Relaxed point defects in BaCu2SeS (Pnma)

Each is one defect in a periodic cell, named by the atoms that it adds and removes. Nearby atoms may have rearranged, and its site needn't be the most stable one. Unless it was free, the lattice is the bulk crystal's, which may come from another functional.

One S vacancy (Ba12Cu24S11Se12, charge +2), relaxed in r2SCAN+rVV10:
59
Lattice="-9.3632 -4.0849 0 0 -4.0849 -10.4945 0 -12.2548 0" pbc="T T T"
S -7.818 -13.209 -10.105
Cu -5.459 -13.243 -10.063
S -7.827 -9.252 -10.114
Cu -5.47 -9.224 -10.062
Cu -5.062 -17.354 -10.003
Cu -9.09 -19.806 -9.37
Cu -9.115 -14.886 -9.37
Cu -8.838 -11.23 -9.444
Se -4.949 -15.327 -8.722
Se -4.869 -11.234 -8.685
Se -5.011 -7.127 -8.721
Ba -2.302 -13.276 -8.628
Ba -2.379 -9.146 -8.612
Ba -2.283 -5.161 -8.58
Ba -6.976 -17.348 -7.064
Ba -6.978 -13.253 -7.102
Se -0.224 -11.233 -7.053
Ba -6.979 -9.211 -7.095
Se -0.204 -3.033 -7.06
Se -0.224 -7.151 -7.039
Cu -4.168 -15.334 -6.304
Cu -4.16 -11.221 -6.294
Cu -4.19 -7.142 -6.309
S -3.223 -13.292 -5.672
Cu -0.864 -13.264 -5.676
S -3.196 -9.186 -5.65
Cu -0.804 -9.19 -5.677
S -3.2 -5.102 -5.658
Cu -0.799 -5.089 -5.678
S -6.131 -7.145 -4.86
Cu -8.536 -15.299 -4.805
S -6.169 -15.317 -4.827
Cu -8.559 -11.239 -4.804
S -6.179 -11.224 -4.819
Cu -8.501 -7.17 -4.817
Cu -5.207 -13.263 -4.266
Cu -5.197 -9.205 -4.196
Cu -5.204 -5.095 -4.198
Se -9.128 -17.376 -3.48
Se -9.129 -9.185 -3.45
Se -9.134 -13.286 -3.409
Ba -2.395 -11.264 -3.437
Ba -2.386 -7.13 -3.44
Ba -2.377 -3.067 -3.398
Ba -7.029 -7.159 -1.893
Ba -7.072 -15.353 -1.84
Se -4.531 -13.275 -1.813
Ba -7.087 -11.203 -1.833
Se -4.415 -9.196 -1.802
Se -4.425 -5.121 -1.795
Cu -0.767 -9.199 -1.159
Cu -0.515 -1.073 -1.06
Cu -0.519 -5.079 -1.048
Cu -3.793 -11.196 -0.447
S -1.384 -11.229 -0.416
S -1.385 -7.174 -0.41
Cu -3.823 -7.15 -0.439
Cu -3.826 -3.104 -0.437
S -1.479 -3.068 -0.398

One Se vacancy (Ba12Cu24S12Se11, charge +2), relaxed in r2SCAN+rVV10:
59
Lattice="-9.3632 -4.0849 0 0 -4.0849 -10.4945 0 -12.2548 0" pbc="T T T"
Cu -5.575 -17.062 -10.192
Cu -5.633 -9.536 -10.21
S -7.835 -17.368 -10.056
S -7.893 -13.272 -10.08
Cu -5.535 -13.287 -10.066
S -7.878 -9.177 -10.061
Cu -8.835 -19.376 -9.436
Cu -8.842 -15.329 -9.439
Cu -8.836 -11.221 -9.438
Se -4.878 -15.325 -8.676
Se -4.876 -11.225 -8.675
Ba -2.265 -9.217 -8.666
Ba -2.278 -5.088 -8.668
Ba -2.28 -13.276 -8.628
Ba -7.006 -17.322 -7.075
Ba -6.985 -13.27 -7.093
Ba -7.014 -9.216 -7.08
Se -0.241 -7.142 -7.054
Se -0.24 -3.062 -7.051
Se -0.224 -11.231 -7.034
Cu -4.178 -15.311 -6.286
Cu -4.165 -11.23 -6.288
Cu -4.172 -7.175 -5.864
S -3.22 -13.271 -5.653
Cu -0.857 -13.256 -5.678
S -3.191 -9.192 -5.703
Cu -0.804 -9.188 -5.683
S -3.232 -5.13 -5.702
Cu -0.864 -5.127 -5.694
S -6.23 -7.138 -4.867
Cu -8.503 -15.311 -4.815
S -6.144 -15.311 -4.827
Cu -8.535 -11.261 -4.827
S -6.157 -11.222 -4.843
Cu -8.59 -7.122 -4.826
Cu -5.197 -13.258 -4.197
Cu -5.197 -9.178 -4.198
Cu -5.201 -5.105 -4.19
Se -9.156 -9.197 -3.478
Ba -2.346 -3.068 -3.483
Se -9.138 -17.353 -3.448
Se -9.123 -13.292 -3.448
Ba -2.375 -11.226 -3.407
Ba -2.303 -7.171 -3.335
Ba -7.113 -11.202 -1.892
Ba -7.126 -7.194 -1.9
Ba -7.056 -15.319 -1.844
Se -4.448 -13.285 -1.775
Se -4.471 -9.19 -1.815
Se -4.454 -5.123 -1.768
Cu -0.517 -5.099 -1.056
Cu -0.523 -1.028 -1.061
Cu -0.51 -9.207 -1.046
Cu -3.747 -3.078 -0.696
Cu -3.818 -11.166 -0.442
S -1.452 -11.235 -0.411
Cu -3.821 -7.234 -0.433
S -1.432 -7.166 -0.389
S -1.471 -3.064 -0.393

One Ba vacancy (Ba11Cu24S12Se12, charge -2), loosely relaxed in r2SCAN+rVV10:
59
Lattice="-9.3632 -4.0849 0 0 -4.0849 -10.4945 0 -12.2548 0" pbc="T T T"
S -7.939 -17.357 -10.074
S -7.868 -13.27 -10.108
Cu -5.476 -13.301 -10.054
S -7.866 -9.195 -10.115
Cu -5.462 -9.163 -10.065
Cu -5.634 -17.363 -9.864
Cu -8.789 -19.407 -9.416
Cu -8.798 -15.314 -9.404
Cu -8.815 -11.224 -9.447
Se -4.902 -15.332 -8.691
Se -4.919 -11.231 -8.68
Se -4.896 -7.129 -8.686
Ba -2.268 -13.283 -8.637
Ba -2.291 -9.177 -8.633
Ba -2.31 -5.1 -8.635
Ba -6.975 -13.387 -7.099
Se -0.232 -11.226 -7.055
Ba -6.98 -9.068 -7.113
Se -0.192 -7.138 -7.064
Se -0.226 -3.058 -7.063
Cu -4.212 -15.377 -6.307
Cu -4.149 -11.234 -6.299
Cu -4.225 -7.11 -6.292
S -3.197 -13.292 -5.655
Cu -0.782 -13.27 -5.711
S -3.205 -9.182 -5.65
Cu -0.805 -9.207 -5.693
S -3.157 -5.116 -5.659
Cu -0.786 -5.073 -5.673
Cu -8.469 -15.461 -4.902
S -6.174 -11.222 -4.872
S -6.165 -7.155 -4.85
Cu -8.477 -7.01 -4.911
S -6.153 -15.291 -4.839
Cu -8.553 -11.228 -4.81
Cu -5.251 -5.096 -4.454
Cu -5.207 -13.253 -4.196
Cu -5.235 -9.19 -4.193
Se -9.142 -13.289 -3.452
Se -9.145 -17.367 -3.423
Ba -2.365 -11.265 -3.405
Se -9.122 -9.18 -3.434
Ba -2.382 -7.151 -3.408
Ba -2.387 -3.048 -3.413
Ba -7.054 -15.302 -1.861
Ba -7.053 -7.138 -1.889
Se -4.483 -5.109 -1.854
Se -4.477 -13.28 -1.775
Ba -7.062 -11.263 -1.842
Se -4.456 -9.203 -1.81
Cu -0.521 -5.109 -1.051
Cu -0.492 -9.189 -1.049
Cu -0.516 -1.021 -1.039
Cu -3.863 -11.252 -0.425
S -1.481 -11.237 -0.419
Cu -3.871 -7.121 -0.432
S -1.502 -7.141 -0.414
Cu -3.873 -3.089 -0.432
S -1.478 -3.066 -0.418

One Cu vacancy (Ba12Cu23S12Se12, charge -1), relaxed in r2SCAN+rVV10:
59
Lattice="-9.3632 -4.0849 0 0 -4.0849 -10.4945 0 -12.2548 0" pbc="T T T"
S -8.076 -17.354 -10.106
S -7.883 -13.262 -10.092
Cu -5.495 -13.27 -10.066
S -7.869 -9.2 -10.099
Cu -5.475 -9.211 -10.057
Cu -8.85 -19.442 -9.443
Cu -8.857 -15.276 -9.444
Cu -8.841 -11.218 -9.449
Se -4.893 -15.26 -8.695
Ba -2.265 -13.279 -8.659
Se -4.904 -11.24 -8.682
Se -4.886 -7.2 -8.696
Ba -2.391 -5.116 -8.678
Ba -2.301 -9.184 -8.627
Ba -6.917 -17.358 -7.254
Ba -6.971 -13.273 -7.094
Ba -6.983 -9.198 -7.106
Se -0.237 -7.136 -7.059
Se -0.227 -3.076 -7.051
Se -0.204 -11.222 -7.044
Cu -4.16 -15.298 -6.306
Cu -4.151 -11.23 -6.299
Cu -4.156 -7.191 -6.306
S -3.166 -13.269 -5.657
Cu -0.787 -13.271 -5.682
Cu -0.801 -9.196 -5.677
S -3.209 -5.112 -5.654
Cu -0.835 -5.103 -5.683
S -3.182 -9.211 -5.625
S -6.165 -7.141 -4.871
Cu -8.496 -15.352 -4.812
S -6.15 -15.316 -4.849
Cu -8.547 -11.247 -4.808
S -6.158 -11.243 -4.838
Cu -8.527 -7.143 -4.823
Cu -5.151 -13.277 -4.151
Cu -5.217 -9.197 -4.198
Cu -5.215 -5.103 -4.22
Se -9.119 -17.365 -3.431
Se -9.133 -13.291 -3.439
Ba -2.381 -11.253 -3.38
Se -9.129 -9.21 -3.442
Ba -2.38 -7.155 -3.403
Ba -2.382 -3.057 -3.393
Ba -7.064 -7.149 -1.869
Ba -7.033 -15.272 -1.788
Se -4.457 -13.293 -1.757
Ba -7.034 -11.288 -1.788
Se -4.463 -9.183 -1.82
Se -4.472 -5.113 -1.832
Cu -0.563 -9.194 -1.068
Cu -0.523 -5.11 -1.052
Cu -0.517 -1.028 -1.041
S -1.517 -11.26 -0.415
Cu -3.879 -11.228 -0.442
Cu -3.883 -7.129 -0.436
S -1.535 -7.124 -0.421
Cu -3.851 -3.093 -0.439
S -1.472 -3.073 -0.407

One interstitial S atom (Ba12Cu24S13Se12, charge -2), loosely relaxed in r2SCAN+rVV10:
61
Lattice="-9.3632 -4.0849 0 0 -4.0849 -10.4945 0 -12.2548 0" pbc="T T T"
S -4.846 -13.475 -10.173
S -7.793 -17.359 -10.091
Cu -5.486 -9.421 -10.127
S -7.863 -9.124 -10.145
Cu -5.397 -17.466 -9.981
S -8.272 -13.256 -10.036
Cu -6.373 -11.934 -9.715
Cu -8.864 -19.342 -9.444
Cu -8.86 -15.439 -9.438
Cu -8.742 -11.095 -9.447
Ba -2.143 -9.211 -8.736
Se -4.883 -7.25 -8.685
Ba -2.434 -13.283 -8.553
Ba -2.247 -5.218 -8.567
Se -4.777 -15.75 -8.326
Se -4.767 -10.889 -8.287
Ba -7.032 -17.373 -7.104
Ba -6.74 -13.396 -7.148
Ba -7.062 -9.177 -7.14
Se -0.305 -3.072 -7.068
Se -0.178 -11.286 -7.029
Se -0.139 -7.18 -7.047
Cu -4.056 -7.253 -6.317
Cu -4.13 -15.509 -6.05
Cu -4.158 -11.196 -5.992
S -2.911 -9.219 -5.8
Cu -0.591 -9.226 -5.667
Cu -0.729 -5.161 -5.655
Cu -0.843 -13.264 -5.645
S -3.201 -13.335 -5.544
S -3.075 -5.244 -5.545
S -6.204 -7.081 -5.02
Cu -8.585 -7.141 -4.884
Cu -8.497 -15.292 -4.785
Cu -8.496 -11.297 -4.807
S -6.205 -11.261 -4.82
Cu -5.037 -9.08 -4.761
S -6.148 -15.326 -4.749
Cu -5.144 -5.13 -4.212
Cu -5.199 -13.229 -4.119
Se -9.1 -17.371 -3.44
Se -9.027 -13.286 -3.351
Se -9.052 -9.206 -3.444
Ba -2.238 -7.212 -3.432
Ba -2.338 -3.095 -3.359
Ba -2.328 -11.214 -3.346
Se -4.461 -9.098 -2.538
Ba -6.985 -7.186 -2.058
Ba -6.986 -15.309 -1.815
Se -4.405 -13.261 -1.763
Se -4.393 -5.17 -1.804
Ba -6.842 -11.073 -1.706
Cu -0.581 -5.139 -1.171
Cu -0.511 -9.245 -0.951
Cu -0.504 -1.057 -1.047
Cu -3.924 -7.467 -0.62
S -1.477 -11.285 -0.356
S -1.538 -7.236 -0.424
Cu -3.868 -3.104 -0.418
S -1.527 -3.047 -0.442
Cu -3.816 -11.376 -0.246

One interstitial Se atom (Ba12Cu24S12Se13, charge -2), loosely relaxed in r2SCAN+rVV10:
61
Lattice="-9.3632 -4.0849 0 0 -4.0849 -10.4945 0 -12.2548 0" pbc="T T T"
S -7.838 -9.15 -10.157
S -7.795 -17.367 -10.098
Se -5.01 -13.464 -10.106
Cu -5.431 -9.323 -10.107
Cu -5.408 -17.458 -10.004
S -8.317 -13.252 -10.025
Cu -6.474 -11.639 -9.699
Cu -8.851 -11.079 -9.525
Cu -8.861 -19.35 -9.447
Cu -8.871 -15.451 -9.437
Ba -2.124 -9.204 -8.72
Se -4.878 -7.241 -8.687
Ba -2.236 -5.234 -8.561
Ba -2.414 -13.287 -8.542
Se -4.751 -15.791 -8.313
Se -4.731 -10.857 -8.251
Ba -6.724 -13.399 -7.204
Ba -7.028 -17.386 -7.108
Ba -7.059 -9.186 -7.133
Se -0.123 -7.179 -7.052
Se -0.29 -3.088 -7.071
Se -0.177 -11.3 -7.026
Cu -4.058 -7.263 -6.309
Cu -4.111 -15.502 -6.043
Cu -4.143 -11.193 -5.967
S -2.896 -9.213 -5.773
Cu -0.567 -9.228 -5.663
Cu -0.805 -13.29 -5.64
Cu -0.72 -5.185 -5.65
S -3.176 -13.338 -5.542
S -3.064 -5.253 -5.545
S -6.179 -7.1 -5.021
Cu -8.574 -7.152 -4.884
Cu -8.496 -15.3 -4.802
S -6.153 -15.324 -4.771
Cu -8.496 -11.303 -4.806
S -6.209 -11.275 -4.835
Cu -5.037 -9.128 -4.715
Cu -5.138 -5.109 -4.261
Cu -5.202 -13.24 -4.168
Se -9.075 -17.389 -3.434
Se -9.055 -9.214 -3.438
Ba -2.252 -7.22 -3.419
Ba -2.327 -3.105 -3.365
Se -9.021 -13.293 -3.35
Ba -2.3 -11.234 -3.347
Se -4.426 -9.14 -2.507
Ba -6.953 -7.224 -2.08
Ba -6.989 -15.321 -1.836
Se -4.419 -13.273 -1.79
Se -4.399 -5.166 -1.831
Ba -6.875 -11.1 -1.742
Cu -0.593 -5.163 -1.16
Cu -0.514 -9.247 -0.951
Cu -0.5 -1.064 -1.049
Cu -3.983 -7.369 -0.583
S -1.467 -11.295 -0.355
S -1.57 -7.254 -0.416
Cu -3.884 -3.098 -0.425
S -1.548 -3.045 -0.449
Cu -3.801 -11.407 -0.26

One interstitial Ba atom (Ba13Cu24S12Se12, charge +2), loosely relaxed in r2SCAN+rVV10:
61
Lattice="-9.3632 -4.0849 0 0 -4.0849 -10.4945 0 -12.2548 0" pbc="T T T"
S -7.718 -17.824 -10.221
S -7.609 -12.875 -10.191
Cu -5.438 -17.455 -10.059
Cu -5.365 -13.291 -10.059
S -7.773 -9.26 -10.102
Cu -5.381 -9.241 -10.054
Cu -8.836 -19.629 -9.433
Cu -8.789 -11.142 -9.348
Ba -8.404 -15.345 -9.188
Se -4.982 -15.386 -8.692
Ba -2.328 -13.374 -8.573
Se -4.795 -11.25 -8.618
Se -4.839 -7.213 -8.636
Ba -2.281 -5.157 -8.608
Ba -2.281 -9.182 -8.366
Ba -6.918 -9.251 -7.099
Ba -6.937 -17.536 -6.984
Se -0.15 -7.184 -6.985
Se -0.19 -3.132 -7.049
Ba -6.829 -13.175 -6.935
Se -0.447 -11.301 -6.604
Cu -4.142 -15.428 -6.309
Cu -4.073 -11.257 -6.218
Cu -4.104 -7.168 -6.226
S -3.092 -5.151 -5.65
Cu -0.717 -5.141 -5.668
Cu -0.867 -13.502 -5.601
S -3.236 -13.377 -5.621
S -3.182 -9.206 -5.522
Cu -0.77 -9.125 -5.511
S -6.09 -15.373 -4.88
S -6.11 -7.223 -4.874
S -6.07 -11.254 -4.789
Cu -8.499 -7.248 -4.811
Cu -8.387 -15.339 -4.709
Cu -8.467 -11.257 -4.747
Cu -5.053 -5.175 -4.36
Cu -5.114 -13.339 -4.114
Cu -5.122 -9.225 -4.123
Se -9.093 -17.433 -3.419
Ba -2.266 -11.297 -3.378
Se -9.048 -9.238 -3.414
Ba -2.266 -7.204 -3.396
Ba -2.309 -3.095 -3.403
Se -9.021 -13.302 -3.348
Ba -6.947 -7.094 -1.983
Ba -6.943 -15.455 -1.944
Ba -6.89 -11.28 -1.912
Se -4.475 -5.18 -1.933
Se -4.344 -13.344 -1.777
Se -4.323 -9.209 -1.781
Cu -0.376 -9.293 -0.981
Cu -0.097 -5.067 -0.985
Cu -0.405 -1.022 -1.016
Cu -2.447 -5.097 -0.861
Cu -3.81 -11.268 -0.427
S -1.459 -11.283 -0.359
Cu -3.81 -7.21 -0.353
S -1.437 -7.153 -0.367
Cu -3.82 -3.055 -0.347
S -1.415 -3.11 -0.318

One interstitial Cu atom (Ba12Cu25S12Se12, charge +1), loosely relaxed in r2SCAN+rVV10:
61
Lattice="-9.3632 -4.0849 0 0 -4.0849 -10.4945 0 -12.2548 0" pbc="T T T"
Cu -5.474 -17.471 -10.082
S -7.897 -17.341 -10.089
S -7.855 -13.322 -10.097
Cu -5.461 -13.267 -10.063
S -7.865 -9.201 -10.083
Cu -5.488 -9.21 -10.046
Cu -6.763 -15.405 -9.532
Cu -9.129 -15.219 -9.451
Cu -8.872 -19.452 -9.414
Cu -8.848 -11.216 -9.437
Se -4.921 -11.254 -8.67
Se -4.916 -7.149 -8.669
Ba -2.281 -13.25 -8.607
Ba -2.348 -9.192 -8.607
Ba -2.269 -5.155 -8.619
Se -4.722 -15.31 -8.52
Ba -6.991 -9.203 -7.091
Se -0.232 -7.162 -7.052
Ba -6.993 -17.39 -7.013
Ba -7.005 -13.256 -7.036
Se -0.246 -11.228 -7.031
Se -0.232 -3.065 -7.034
Cu -4.156 -11.241 -6.287
Cu -4.163 -7.171 -6.286
Cu -4.169 -15.345 -6.097
Cu -0.816 -13.28 -5.658
Cu -0.856 -9.198 -5.674
Cu -0.812 -5.106 -5.67
S -3.187 -13.28 -5.605
S -3.219 -9.208 -5.626
S -3.178 -5.14 -5.622
S -6.152 -11.237 -4.874
Cu -8.565 -15.338 -4.797
S -6.187 -15.314 -4.81
Cu -8.57 -11.235 -4.822
Cu -8.509 -7.163 -4.811
S -6.14 -7.159 -4.816
Cu -5.178 -13.285 -4.185
Cu -5.205 -9.205 -4.195
Cu -5.201 -5.093 -4.198
Se -9.123 -17.379 -3.433
Se -9.154 -13.297 -3.448
Ba -2.377 -11.236 -3.366
Se -9.129 -9.202 -3.442
Ba -2.391 -7.18 -3.391
Ba -2.346 -3.079 -3.358
Ba -7.08 -11.25 -2.02
Ba -7.073 -15.334 -1.846
Se -4.445 -13.294 -1.785
Se -4.461 -9.22 -1.795
Ba -7.059 -7.171 -1.847
Se -4.459 -5.118 -1.799
Cu -0.538 -9.205 -1.047
Cu -0.523 -5.135 -1.046
Cu -0.517 -1.039 -1.04
Cu -3.903 -11.27 -0.411
S -1.461 -11.243 -0.374
Cu -3.889 -7.152 -0.422
S -1.519 -7.162 -0.42
Cu -3.846 -3.11 -0.42
S -1.442 -3.099 -0.383

Ba in place of one Cu atom (Ba13Cu23S12Se12, charge +1), relaxed in r2SCAN+rVV10:
60
Lattice="-9.3632 -4.0849 0 0 -4.0849 -10.4945 0 -12.2548 0" pbc="T T T"
S -7.759 -16.938 -10.277
S -7.761 -9.611 -10.28
Cu -5.483 -17.301 -10.09
S -7.847 -13.273 -10.118
Cu -5.493 -13.281 -10.08
Cu -5.477 -9.243 -10.101
Cu -8.924 -11.369 -9.453
Cu -8.911 -15.17 -9.442
Ba -8.493 -19.405 -9.265
Se -4.891 -15.303 -8.676
Se -4.906 -11.242 -8.693
Ba -2.346 -9.191 -8.654
Se -5.052 -7.154 -8.725
Ba -2.369 -13.241 -8.606
Ba -2.41 -5.154 -8.625
Ba -7 -13.272 -7.135
Se -0.245 -11.214 -7.063
Se -0.261 -7.165 -7.076
Ba -6.944 -17.24 -6.988
Ba -6.971 -9.301 -7.007
Se -0.492 -3.063 -6.665
Cu -4.148 -15.319 -6.291
Cu -4.159 -11.22 -6.309
Cu -4.189 -7.207 -6.335
S -3.185 -9.2 -5.67
Cu -0.801 -9.193 -5.677
S -3.282 -5.163 -5.653
S -3.242 -13.248 -5.63
Cu -0.869 -13.13 -5.603
Cu -0.912 -5.254 -5.65
S -6.177 -11.243 -4.897
S -6.153 -7.156 -4.909
Cu -8.567 -15.287 -4.814
S -6.164 -15.284 -4.846
Cu -8.581 -11.253 -4.824
Cu -8.463 -7.156 -4.727
Cu -5.125 -9.2 -4.256
Cu -5.184 -13.248 -4.203
Cu -5.192 -5.098 -4.186
Se -9.111 -17.352 -3.414
Se -9.125 -13.273 -3.442
Ba -2.364 -11.234 -3.396
Se -9.171 -9.214 -3.441
Ba -2.373 -7.161 -3.384
Ba -2.34 -3.067 -3.431
Ba -7.003 -15.311 -1.963
Ba -7.006 -11.104 -1.984
Ba -6.982 -7.283 -1.977
Se -4.425 -13.273 -1.827
Se -4.396 -9.196 -1.823
Se -4.433 -5.117 -1.834
Cu -0.495 -9.182 -1.019
Cu -0.516 -5.099 -1.031
Cu -0.487 -1.032 -1.015
Cu -3.899 -3.072 -0.451
Cu -3.885 -11.226 -0.444
S -1.531 -11.231 -0.424
Cu -3.85 -7.145 -0.433
S -1.502 -7.148 -0.394
S -1.536 -3.065 -0.4

Cu in place of one Ba atom (Ba11Cu25S12Se12, charge -1), relaxed in r2SCAN+rVV10:
60
Lattice="-9.3632 -4.0849 0 0 -4.0849 -10.4945 0 -12.2548 0" pbc="T T T"
S -7.861 -17.371 -10.071
S -7.865 -13.275 -10.1
Cu -5.483 -13.295 -10.053
S -7.844 -9.187 -10.106
Cu -5.453 -9.137 -10.053
Cu -5.551 -17.347 -9.881
Cu -8.822 -11.22 -9.463
Cu -8.852 -19.446 -9.45
Cu -8.851 -15.294 -9.447
Se -4.902 -15.324 -8.672
Ba -2.384 -13.287 -8.65
Se -4.919 -11.218 -8.674
Se -4.875 -7.118 -8.665
Ba -2.302 -9.171 -8.638
Ba -2.313 -5.102 -8.639
Cu -8.538 -17.36 -7.909
Ba -6.965 -13.368 -7.105
Ba -6.954 -9.101 -7.105
Se -0.182 -7.14 -7.066
Se -0.253 -11.219 -7.039
Se -0.249 -3.06 -7.041
Cu -4.208 -15.375 -6.29
Cu -4.153 -11.225 -6.291
Cu -4.214 -7.098 -6.248
Cu -0.772 -13.261 -5.687
S -3.115 -5.107 -5.651
S -3.178 -13.281 -5.646
S -3.171 -9.188 -5.632
Cu -0.824 -9.116 -5.624
Cu -0.782 -5.159 -5.611
Cu -8.468 -15.442 -4.882
S -6.144 -11.229 -4.851
Cu -8.478 -7.058 -4.888
S -6.143 -15.297 -4.823
Cu -8.508 -11.253 -4.813
S -6.153 -7.166 -4.829
Cu -5.239 -5.105 -4.476
Cu -5.176 -13.267 -4.187
Cu -5.199 -9.195 -4.184
Se -9.135 -17.372 -3.42
Se -9.122 -13.304 -3.431
Ba -2.364 -11.251 -3.392
Se -9.101 -9.191 -3.429
Ba -2.386 -7.138 -3.373
Ba -2.375 -3.057 -3.397
Ba -7.031 -15.321 -1.87
Ba -7.032 -7.137 -1.875
Se -4.453 -13.284 -1.763
Ba -7.037 -11.248 -1.833
Se -4.434 -9.191 -1.79
Se -4.466 -5.117 -1.825
Cu -0.515 -5.103 -1.051
Cu -0.524 -9.198 -1.047
Cu -0.507 -1.031 -1.033
Cu -3.867 -11.253 -0.418
S -1.477 -11.235 -0.404
Cu -3.881 -7.113 -0.422
S -1.486 -7.148 -0.392
Cu -3.868 -3.091 -0.419
S -1.481 -3.071 -0.4
